Relaxed surfaces of Mg2HgCdS4 (I-42m)

Miller indices refer to the conventional cell with roughly a = 5.8 Å, c = 11.6 Å. A slab's termination, or an adsorbate's site, needn't be the most stable one. Unless it was free, the lattice is the bulk crystal's, which may come from another functional.

A (102) slab (5 Cd, 5 Hg, 10 Mg and 20 S atoms), relaxed in r2SCAN:
40
Lattice="5.7989 0 0 0 16.3148 0 0 0 22.6785" pbc="T T F"
S 1.358 6.079 7.028
S 1.407 14.168 7.073
S 1.529 2.166 7.2
S 1.509 10.247 7.259
Hg 0.441 0.026 7.629
Mg 0.217 4.089 7.662
Cd 0.271 8.186 7.703
Mg 0.237 12.195 7.694
Mg 2.849 2.033 9.246
Hg 2.659 6.126 9.177
Cd 2.803 14.28 9.182
S 4.266 0.036 9.3
S 4.242 4.047 9.264
Mg 2.822 10.161 9.297
S 4.231 12.168 9.267
S 4.25 8.169 9.408
S 1.369 1.945 11.242
Cd 5.707 4.035 11.339
S 1.397 10.06 11.326
Hg 5.77 12.193 11.339
Mg 5.689 16.284 11.283
S 1.369 6.125 11.437
Mg 5.689 8.101 11.396
S 1.397 14.325 11.353
S 4.25 16.216 13.271
S 4.242 4.023 13.414
Mg 2.849 6.037 13.433
S 4.266 8.034 13.379
S 4.231 12.217 13.412
Mg 2.822 14.224 13.382
Hg 2.659 1.944 13.501
Cd 2.803 10.105 13.497
Mg 0.217 3.982 15.017
Hg 0.441 8.044 15.05
Mg 0.237 12.19 14.984
Cd 0.271 16.199 14.976
S 1.509 14.138 15.419
S 1.529 5.904 15.479
S 1.407 10.217 15.606
S 1.358 1.991 15.651

A (102) slab with CO added as an adsorbate (1 C, 10 Cd, 10 Hg, 20 Mg, 1 O and 40 S atoms), relaxed in r2SCAN with the first 48 atoms held:
82
Lattice="11.5977 0 0 0 16.3148 0 0 0 22.6785" pbc="T T F"
S 1.358 6.079 5.778
S 7.157 6.079 5.778
S 1.407 14.168 5.823
S 7.206 14.168 5.823
S 1.529 2.166 5.95
S 7.327 2.166 5.95
S 1.509 10.247 6.009
S 7.307 10.247 6.009
Hg 0.441 0.026 6.379
Hg 6.24 0.026 6.379
Mg 0.217 4.089 6.412
Mg 6.016 4.089 6.412
Mg 0.237 12.195 6.444
Mg 6.036 12.195 6.444
Cd 0.271 8.186 6.453
Cd 6.07 8.186 6.453
Hg 2.659 6.126 7.927
Hg 8.458 6.126 7.927
Cd 2.803 14.28 7.932
Cd 8.601 14.28 7.932
S 4.266 0.036 8.05
S 10.064 0.036 8.05
Mg 2.849 2.033 7.996
Mg 8.647 2.033 7.996
S 4.242 4.047 8.014
S 10.041 4.047 8.014
Mg 2.822 10.161 8.047
Mg 8.62 10.161 8.047
S 4.231 12.168 8.017
S 10.029 12.168 8.017
S 4.25 8.169 8.158
S 10.049 8.169 8.158
S 1.369 1.945 9.992
S 7.168 1.945 9.992
Mg 5.689 16.284 10.033
Mg 11.487 16.284 10.033
Cd 5.707 4.035 10.089
Cd 11.506 4.035 10.089
Mg 5.689 8.101 10.146
Mg 11.487 8.101 10.146
S 1.397 10.06 10.076
S 7.196 10.06 10.076
Hg 5.77 12.193 10.089
Hg 11.569 12.193 10.089
S 1.397 14.325 10.103
S 7.196 14.325 10.103
S 1.369 6.125 10.187
S 7.168 6.125 10.187
S 4.251 16.217 12.022
S 10.045 16.236 12.022
S 4.241 4.034 12.147
S 4.277 8.039 12.136
S 10.052 8.021 12.127
Mg 2.82 14.229 12.133
Mg 8.627 14.235 12.131
Hg 2.679 1.964 12.236
S 10.049 4.025 12.172
Mg 2.855 6.046 12.172
Mg 8.625 6.015 12.195
Cd 2.809 10.101 12.244
Cd 8.605 10.108 12.242
S 4.227 12.22 12.16
S 10.032 12.221 12.164
Hg 8.431 1.974 12.262
Mg 0.245 12.189 13.731
Mg 6.038 12.197 13.723
Cd 0.277 16.207 13.71
Cd 6.077 16.203 13.721
Mg 0.238 3.983 13.758
Hg 0.422 8.041 13.779
Hg 6.262 8.044 13.816
Mg 5.87 3.993 13.924
S 1.545 5.91 14.229
S 7.303 5.889 14.235
S 1.508 14.143 14.171
S 7.312 14.141 14.167
S 1.377 1.993 14.4
S 7.134 2.003 14.405
S 1.406 10.208 14.352
S 7.209 10.227 14.353
C 4.468 4.063 15.816
O 3.887 4.071 16.774

A (102) slab (10 Cd, 10 Hg, 20 Mg and 40 S atoms), relaxed in HSE06+D4 with the first 48 atoms held:
80
Lattice="11.5977 0 0 0 16.3148 0 0 0 22.6785" pbc="T T F"
S 1.358 6.079 5.778
S 7.157 6.079 5.778
S 1.407 14.168 5.823
S 7.206 14.168 5.823
S 1.529 2.166 5.95
S 7.327 2.166 5.95
S 1.509 10.247 6.009
S 7.307 10.247 6.009
Hg 0.441 0.026 6.379
Hg 6.24 0.026 6.379
Mg 0.217 4.089 6.412
Mg 6.016 4.089 6.412
Mg 0.237 12.195 6.444
Mg 6.036 12.195 6.444
Cd 0.271 8.186 6.453
Cd 6.07 8.186 6.453
Hg 2.659 6.126 7.927
Hg 8.458 6.126 7.927
Cd 2.803 14.28 7.932
Cd 8.601 14.28 7.932
S 4.266 0.036 8.05
S 10.064 0.036 8.05
Mg 2.849 2.033 7.996
Mg 8.647 2.033 7.996
S 4.242 4.047 8.014
S 10.041 4.047 8.014
Mg 2.822 10.161 8.047
Mg 8.62 10.161 8.047
S 4.231 12.168 8.017
S 10.029 12.168 8.017
S 4.25 8.169 8.158
S 10.049 8.169 8.158
S 1.369 1.945 9.992
S 7.168 1.945 9.992
Mg 5.689 16.284 10.033
Mg 11.487 16.284 10.033
Cd 5.707 4.035 10.089
Cd 11.506 4.035 10.089
Mg 5.689 8.101 10.146
Mg 11.487 8.101 10.146
S 1.397 10.06 10.076
S 7.196 10.06 10.076
Hg 5.77 12.193 10.089
Hg 11.569 12.193 10.089
S 1.397 14.325 10.103
S 7.196 14.325 10.103
S 1.369 6.125 10.187
S 7.168 6.125 10.187
S 4.237 16.22 11.991
S 10.036 16.22 11.991
S 4.231 4.021 12.126
S 10.03 4.021 12.126
S 4.261 8.034 12.105
S 10.059 8.034 12.105
S 4.229 12.216 12.116
S 10.028 12.216 12.116
Mg 2.832 14.222 12.099
Mg 8.631 14.222 12.099
Hg 2.686 1.949 12.195
Hg 8.485 1.949 12.195
Mg 2.858 6.037 12.152
Mg 8.657 6.037 12.152
Cd 2.823 10.107 12.202
Cd 8.622 10.107 12.202
Mg 0.216 3.984 13.706
Mg 6.014 3.984 13.706
Hg 0.423 8.036 13.74
Hg 6.222 8.036 13.74
Mg 0.237 12.184 13.673
Mg 6.036 12.184 13.673
Cd 0.265 16.192 13.667
Cd 6.064 16.192 13.667
S 1.499 14.133 14.11
S 7.298 14.133 14.11
S 1.515 5.909 14.169
S 7.314 5.909 14.169
S 1.355 1.987 14.308
S 7.153 1.987 14.308
S 1.397 10.202 14.275
S 7.195 10.202 14.275

A (102) slab with CO added as an adsorbate (1 C, 10 Cd, 10 Hg, 20 Mg, 1 O and 40 S atoms), relaxed in HSE06+D4 with the first 48 atoms held:
82
Lattice="11.5977 0 0 0 16.3148 0 0 0 22.6785" pbc="T T F"
S 1.358 6.079 5.778
S 7.157 6.079 5.778
S 1.407 14.168 5.823
S 7.206 14.168 5.823
S 1.529 2.166 5.95
S 7.327 2.166 5.95
S 1.509 10.247 6.009
S 7.307 10.247 6.009
Hg 0.441 0.026 6.379
Hg 6.24 0.026 6.379
Mg 0.217 4.089 6.412
Mg 6.016 4.089 6.412
Mg 0.237 12.195 6.444
Mg 6.036 12.195 6.444
Cd 0.271 8.186 6.453
Cd 6.07 8.186 6.453
Hg 2.659 6.126 7.927
Hg 8.458 6.126 7.927
Cd 2.803 14.28 7.932
Cd 8.601 14.28 7.932
S 4.266 0.036 8.05
S 10.064 0.036 8.05
Mg 2.849 2.033 7.996
Mg 8.647 2.033 7.996
S 4.242 4.047 8.014
S 10.041 4.047 8.014
Mg 2.822 10.161 8.047
Mg 8.62 10.161 8.047
S 4.231 12.168 8.017
S 10.029 12.168 8.017
S 4.25 8.169 8.158
S 10.049 8.169 8.158
S 1.369 1.945 9.992
S 7.168 1.945 9.992
Mg 5.689 16.284 10.033
Mg 11.487 16.284 10.033
Cd 5.707 4.035 10.089
Cd 11.506 4.035 10.089
Mg 5.689 8.101 10.146
Mg 11.487 8.101 10.146
S 1.397 10.06 10.076
S 7.196 10.06 10.076
Hg 5.77 12.193 10.089
Hg 11.569 12.193 10.089
S 1.397 14.325 10.103
S 7.196 14.325 10.103
S 1.369 6.125 10.187
S 7.168 6.125 10.187
S 4.243 16.214 11.992
S 10.038 16.231 11.992
S 4.231 4.036 12.115
S 10.044 4.027 12.142
Mg 2.86 6.045 12.141
S 4.269 8.034 12.107
S 10.047 8.016 12.099
S 4.228 12.221 12.123
S 10.033 12.222 12.126
Mg 2.83 14.225 12.099
Mg 8.638 14.232 12.097
Hg 2.711 1.965 12.182
Hg 8.467 1.977 12.207
Mg 8.633 6.016 12.163
Cd 2.829 10.103 12.201
Cd 8.627 10.109 12.199
Mg 0.243 3.984 13.703
Hg 0.409 8.034 13.72
Mg 0.251 12.181 13.674
Mg 6.045 12.188 13.666
Cd 0.277 16.2 13.657
Cd 6.076 16.194 13.666
Hg 6.244 8.036 13.752
Mg 5.884 3.99 13.854
S 1.502 14.137 14.112
S 7.306 14.133 14.108
S 1.534 5.915 14.172
S 7.292 5.893 14.175
S 1.38 1.99 14.312
S 7.135 1.997 14.313
S 1.399 10.194 14.276
S 7.201 10.211 14.275
C 4.443 4.05 15.73
O 3.829 4.057 16.661

A (102) slab (4 Cd, 4 Hg, 8 Mg and 16 S atoms), relaxed in RPBE with the first 16 atoms held:
32
Lattice="5.91 0 0 0 16.6462 0 0 0 20.7745" pbc="T T F"
Mg 2.955 2.063 9.347
S 4.446 4.068 9.289
Hg 2.955 6.225 9.347
Mg 2.955 10.386 9.347
S 4.419 12.41 9.271
Cd 2.955 14.548 9.347
S 4.419 0.039 9.423
S 4.446 8.381 9.404
S 1.464 1.989 11.351
Cd 0 4.127 11.428
Mg 0 8.288 11.428
S 1.491 10.293 11.37
Hg 0 12.45 11.428
Mg 0 16.611 11.428
S 1.464 6.264 11.504
S 1.491 14.606 11.485
S 1.555 6.192 7.135
S 1.646 2.185 7.238
S 1.557 14.483 7.164
S 1.635 10.473 7.259
Hg 0.494 0.028 7.685
Mg 0.376 4.173 7.702
Cd 0.424 8.344 7.677
Mg 0.372 12.463 7.71
Hg 3.449 2 13.089
Mg 3.327 6.212 13.064
Cd 3.379 10.33 13.098
Mg 3.331 14.502 13.073
S 4.59 8.201 13.515
S 4.601 16.489 13.536
S 4.512 4.192 13.611
S 4.51 12.482 13.639

A (102) slab with H added as an adsorbate (4 Cd, 1 H, 4 Hg, 8 Mg and 16 S atoms, net moment 0.3 μB), relaxed in RPBE with the first 16 atoms held:
33
Lattice="5.91 0 0 0 16.6462 0 0 0 20.7745" pbc="T T F"
S 1.555 6.192 5.885
S 1.557 14.483 5.914
S 1.646 2.185 5.988
S 1.635 10.473 6.009
Hg 0.494 0.028 6.435
Cd 0.424 8.344 6.427
Mg 0.376 4.173 6.452
Mg 0.372 12.463 6.46
S 4.446 4.068 8.039
S 4.419 12.41 8.021
Mg 2.955 2.063 8.097
Hg 2.955 6.225 8.097
Mg 2.955 10.386 8.097
Cd 2.955 14.548 8.097
S 4.419 0.039 8.173
S 4.446 8.381 8.154
S 1.471 2.005 10.108
S 1.471 10.319 10.108
Mg 5.862 0.037 10.236
Cd 5.875 4.014 10.233
Mg 5.89 8.327 10.239
S 1.376 6.251 10.262
Hg 5.848 12.518 10.34
S 1.521 14.616 10.277
Mg 3.27 6.359 11.741
Cd 3.3 10.34 11.85
Mg 3.4 14.486 11.888
S 4.278 4.205 12.33
S 4.577 8.247 12.328
S 4.735 16.432 12.434
S 4.478 12.425 12.51
Hg 2.259 0.781 12.572
H 5.216 4.775 13.122

A (102) slab with H added as an adsorbate (4 Cd, 1 H, 4 Hg, 8 Mg and 16 S atoms, net moment 1 μB), relaxed in RPBE with the first 16 atoms held:
33
Lattice="5.91 0 0 0 16.6462 0 0 0 20.7745" pbc="T T F"
S 1.555 6.192 5.885
S 1.557 14.483 5.914
S 1.646 2.185 5.988
S 1.635 10.473 6.009
Hg 0.494 0.028 6.435
Cd 0.424 8.344 6.427
Mg 0.376 4.173 6.452
Mg 0.372 12.463 6.46
S 4.446 4.068 8.039
S 4.419 12.41 8.021
Mg 2.955 2.063 8.097
Hg 2.955 6.225 8.097
Mg 2.955 10.386 8.097
Cd 2.955 14.548 8.097
S 4.419 0.039 8.173
S 4.446 8.381 8.154
S 1.247 2.01 9.986
S 1.432 10.321 10.094
S 1.467 14.58 10.241
S 1.435 6.266 10.267
Mg 5.867 8.303 10.265
Mg 5.77 16.5 10.287
Cd 5.682 4.251 10.367
Hg 5.771 12.453 10.392
H 1.997 2.005 11.13
Mg 3.23 6.274 11.93
Cd 3.248 10.312 11.861
Mg 3.233 14.485 11.928
S 4.53 8.248 12.327
S 4.681 16.306 12.435
S 4.37 12.44 12.521
S 4.53 4.371 12.573
Hg 3.514 1.948 13.113

A (102) slab (4 Cd, 4 Hg, 8 Mg and 16 S atoms), relaxed in RPBE with the first 16 atoms held:
32
Lattice="5.91 0 0 0 16.6462 0 0 0 20.7745" pbc="T T F"
S 1.555 6.192 5.885
S 1.557 14.483 5.914
S 1.646 2.185 5.988
S 1.635 10.473 6.009
Hg 0.494 0.028 6.435
Cd 0.424 8.344 6.427
Mg 0.376 4.173 6.452
Mg 0.372 12.463 6.46
S 4.446 4.068 8.039
S 4.419 12.41 8.021
Mg 2.955 2.063 8.097
Hg 2.955 6.225 8.097
Mg 2.955 10.386 8.097
Cd 2.955 14.548 8.097
S 4.419 0.039 8.173
S 4.446 8.381 8.154
S 1.444 1.986 10.104
S 1.451 10.306 10.115
S 1.442 14.573 10.236
Mg 5.877 16.604 10.242
Cd 5.852 4.096 10.306
S 1.412 6.251 10.263
Mg 5.872 8.291 10.255
Hg 5.784 12.434 10.364
Hg 3.369 1.983 11.85
Mg 3.266 6.2 11.831
Mg 3.256 14.517 11.846
Cd 3.285 10.298 11.874
S 4.529 8.19 12.317
S 4.553 16.489 12.33
S 4.429 4.171 12.439
S 4.374 12.47 12.501
